Relaxed crystal structures

Nb4P2S21 (C2), relaxed in r2SCAN+rVV10:
{"group": "C2", "cell": {"a": 26.099, "b": 7.507, "c": 13.047, "beta": 103.06}, "sites": [["Nb", "4c", 0.1427, 0, 0.1776], ["Nb", "4c", 0.1427, 0.878, 0.97], ["Nb", "4c", 0.1427, 0.0035, 0.4702], ["Nb", "4c", 0.1435, 0.88, 0.678], ["P", "4c", 0.1087, 0.3307, 0.3083], ["P", "4c", 0.1103, 0.549, 0.8081], ["S", "4c", 0.0015, 0.4396, 0.1541], ["S", "4c", 0.0547, 0.3355, 0.7755], ["S", "4c", 0.0528, 0.5428, 0.2837], ["S", "4c", 0.0719, 0.8138, 0.0689], ["S", "4c", 0.0719, 0.064, 0.5689], ["S", "4c", 0.0727, 0.0685, 0.014], ["S", "4c", 0.0721, 0.087, 0.2919], ["S", "4c", 0.0729, 0.7913, 0.7904], ["S", "4c", 0.0736, 0.8088, 0.5154], ["S", "4c", 0.1482, 0.5342, 0.96], ["S", "4c", 0.1499, 0.343, 0.1955], ["S", "4c", 0.1486, 0.3506, 0.4586], ["S", "4c", 0.1536, 0.5346, 0.6992], ["S", "4c", 0.1593, 0.1005, 0.8326], ["S", "4c", 0.1595, 0.7807, 0.3319], ["S", "4c", 0.2113, 0.8928, 0.8548], ["S", "4c", 0.2108, 0.9905, 0.3546], ["S", "4c", 0.2126, 0.0658, 0.083], ["S", "4c", 0.2123, 0.0757, 0.6281], ["S", "4c", 0.2125, 0.808, 0.1281], ["S", "4c", 0.2134, 0.818, 0.5829]]}

Nb3O4(PO4)2F (P21/c), relaxed in r2SCAN+rVV10:
{"group": "P2_1/n", "cell": {"a": 5.301, "b": 6.658, "c": 14.578, "beta": 91.11}, "sites": [["Nb", "2a", 0, 0, 0], ["Nb", "4e", 0.5043, 0.3132, 0.112], ["P", "4e", 0.0238, 0.6301, 0.1681], ["F", "2d", 0.5, 0.5, 0], ["O", "4e", 0.2093, 0.194, 0.0687], ["O", "4e", 0.7027, 0.134, 0.0473], ["O", "4e", 0.0025, 0.82, 0.1089], ["O", "4e", 0.8207, 0.4803, 0.1408], ["O", "4e", 0.2889, 0.5445, 0.1638], ["O", "4e", 0.5233, 0.1905, 0.231]]}

Ta2NbO4(PO4)2F (P21/c), relaxed in r2SCAN+rVV10:
{"group": "P2_1/n", "cell": {"a": 5.295, "b": 6.663, "c": 14.567, "beta": 91}, "sites": [["Nb", "2a", 0, 0, 0], ["Ta", "4e", 0.5038, 0.3148, 0.1119], ["P", "4e", 0.0219, 0.631, 0.1685], ["F", "2d", 0.5, 0.5, 0], ["O", "4e", 0.2087, 0.1941, 0.0676], ["O", "4e", 0.7043, 0.1357, 0.047], ["O", "4e", 0.0017, 0.8213, 0.1105], ["O", "4e", 0.8164, 0.4825, 0.1418], ["O", "4e", 0.2862, 0.5428, 0.1633], ["O", "4e", 0.5217, 0.1886, 0.2299]]}

HfTa2O3(PO4)2F2 (Pc), relaxed in r2SCAN+rVV10:
{"group": "Pn", "cell": {"a": 5.383, "b": 6.704, "c": 14.645, "beta": 91.29}, "sites": [["Ta", "2a", 0, 0.7341, 0.993], ["Ta", "2a", 0.4852, 0.4088, 0.8944], ["Hf", "2a", 0.5139, 0.1106, 0.1162], ["P", "2a", 0.026, 0.4025, 0.1725], ["P", "2a", 0.971, 0.1212, 0.832], ["F", "2a", 0.2072, 0.9384, 0.0733], ["F", "2a", 0.7044, 0.878, 0.0559], ["O", "2a", 0.4927, 0.2447, 0.9946], ["O", "2a", 0.7761, 0.5696, 0.9331], ["O", "2a", 0.2846, 0.6212, 0.9489], ["O", "2a", 0.0025, 0.5859, 0.1096], ["O", "2a", 0.9818, 0.9564, 0.9058], ["O", "2a", 0.8412, 0.2438, 0.14], ["O", "2a", 0.1704, 0.277, 0.8529], ["O", "2a", 0.2901, 0.3213, 0.1673], ["O", "2a", 0.7147, 0.2183, 0.8313], ["O", "2a", 0.5184, 0.9695, 0.2392], ["O", "2a", 0.4695, 0.5433, 0.7704]]}

HfTa2O3(PO4)2F2 (P21), relaxed in r2SCAN+rVV10:
{"group": "P2_1", "cell": {"a": 6.717, "b": 5.338, "c": 14.799, "beta": 99.27}, "sites": [["Ta", "2a", 0.1635, 0.0038, 0.0639], ["Ta", "2a", 0.536, 0.5, 0.1584], ["Hf", "2a", 0.1701, -0.0291, 0.4427], ["P", "2a", 0.8652, 0.0134, 0.2295], ["P", "2a", 0.4395, 0.4625, 0.3775], ["F", "2a", 0.6868, 0.498, 0.0511], ["F", "2a", 0.0317, 0.2842, 0.4892], ["O", "2a", 0.9676, 0.7954, 0.9922], ["O", "2a", 0.3961, 0.2124, 0.1171], ["O", "2a", 0.3401, 0.714, 0.0991], ["O", "2a", 0.0409, 0.003, 0.1723], ["O", "2a", 0.7194, 0.8024, 0.1985], ["O", "2a", 0.7713, 0.2726, 0.2181], ["O", "2a", 0.4388, 0.5137, 0.2757], ["O", "2a", 0.9597, 0.9739, 0.3297], ["O", "2a", 0.2993, 0.6537, 0.412], ["O", "2a", 0.3565, 0.1991, 0.3883], ["O", "2a", 0.6514, 0.4864, 0.4306]]}

HfTa5O8(PO4)2(P2O7)F3 (P-1), relaxed in r2SCAN+rVV10:
{"group": "P-1", "cell": {"a": 5.311, "b": 6.694, "c": 14.772, "alpha": 82.48, "beta": 90.61, "gamma": 89.92}, "sites": [["Ta", "1a", 0, 0, 0], ["Ta", "2i", 0.5087, 0.2764, 0.1132], ["Ta", "2i", 0.0072, 0.5721, 0.2203], ["Hf", "1f", 0.5, 0, 0.5], ["P", "2i", 0.5211, 0.8697, 0.2795], ["P", "2i", 0.9848, 0.3244, 0.4391], ["F", "1e", 0.5, 0.5, 0], ["F", "2i", -0.0303, 0.794, 0.1097], ["O", "1g", 0, 0.5, 0.5], ["O", "2i", 0.2972, 0.111, 0.0502], ["O", "2i", 0.8018, 0.1879, 0.0573], ["O", "2i", 0.7179, 0.4591, 0.1802], ["O", "2i", 0.2163, 0.4236, 0.1549], ["O", "2i", 0.5258, 0.0783, 0.2202], ["O", "2i", 0.312, 0.7445, 0.2445], ["O", "2i", 0.7816, 0.7744, 0.2772], ["O", "2i", 0.0453, 0.4161, 0.3415], ["O", "2i", 0.4621, 0.905, 0.3767], ["O", "2i", 0.1833, 0.1739, 0.475], ["O", "2i", 0.7214, 0.2415, 0.4448]]}

HfP2O7 (P21/c), relaxed in r2SCAN+rVV10:
{"group": "P2_1/n", "cell": {"a": 5.3, "b": 6.701, "c": 8.33, "beta": 91.06}, "sites": [["Hf", "2a", 0, 0, 0], ["P", "4e", 0.4863, 0.3081, 0.892], ["O", "2d", 0.5, 0.5, 0], ["O", "4e", 0.686, 0.1681, 0.958], ["O", "4e", 0.223, 0.2231, 0.9058], ["O", "4e", 0.5421, 0.3734, 0.7229]]}

InSn2(PO4)2F5 (P21/c), relaxed in r2SCAN:
{"group": "P2_1/n", "cell": {"a": 5.283, "b": 6.764, "c": 14.694, "beta": 91.19}, "sites": [["In", "2a", 0, 0, 0], ["Sn", "4e", 0.5157, 0.36, 0.1228], ["P", "4e", 0.0256, 0.6482, 0.1723], ["F", "2d", 0.5, 0.5, 0], ["F", "4e", 0.2093, 0.217, 0.0736], ["F", "4e", 0.6787, 0.1483, 0.0471], ["O", "4e", 0.0017, 0.8368, 0.1179], ["O", "4e", 0.855, 0.4834, 0.1342], ["O", "4e", 0.3025, 0.5734, 0.1741], ["O", "4e", 0.5523, 0.1829, 0.2287]]}

TaNb2O4(PO4)2F (P21/c), relaxed in r2SCAN+rVV10:
{"group": "P2_1/n", "cell": {"a": 5.308, "b": 6.657, "c": 14.577, "beta": 91.09}, "sites": [["Ta", "2a", 0, 0, 0], ["Nb", "4e", 0.5041, 0.3133, 0.112], ["P", "4e", 0.0233, 0.6307, 0.1678], ["F", "2d", 0.5, 0.5, 0], ["O", "4e", 0.2105, 0.1928, 0.0688], ["O", "4e", 0.7036, 0.1343, 0.0481], ["O", "4e", 0.0027, 0.8202, 0.1082], ["O", "4e", 0.8194, 0.4816, 0.141], ["O", "4e", 0.2877, 0.5446, 0.1634], ["O", "4e", 0.5228, 0.1924, 0.2314]]}

TaNb5O8(PO4)4F2 (P21/c), relaxed in r2SCAN+rVV10:
{"group": "P2_1/c", "cell": {"a": 10.61, "b": 6.657, "c": 15.608, "beta": 110.96}, "sites": [["Ta", "2a", 0, 0, 0], ["Nb", "2b", 0.5, 0, 0], ["Nb", "4e", 0.3081, 0.3133, 0.1119], ["Nb", "4e", 0.8081, 0.3132, 0.112], ["P", "4e", 0.0958, 0.6307, 0.1678], ["P", "4e", 0.5957, 0.6301, 0.168], ["F", "4e", 0.2506, 0.5017, 0.0005], ["O", "4e", 0.1393, 0.1937, 0.0683], ["O", "4e", 0.6394, 0.1931, 0.0691], ["O", "4e", 0.8759, 0.1334, 0.0484], ["O", "4e", 0.3752, 0.135, 0.047], ["O", "4e", 0.0567, 0.8204, 0.1083], ["O", "4e", 0.5545, 0.8198, 0.1088], ["O", "4e", 0.4809, 0.4798, 0.1414], ["O", "4e", 0.9801, 0.4821, 0.1404], ["O", "4e", 0.226, 0.544, 0.1639], ["O", "4e", 0.7258, 0.5452, 0.1632], ["O", "4e", 0.3766, 0.1903, 0.2309], ["O", "4e", 0.8775, 0.1926, 0.2315]]}
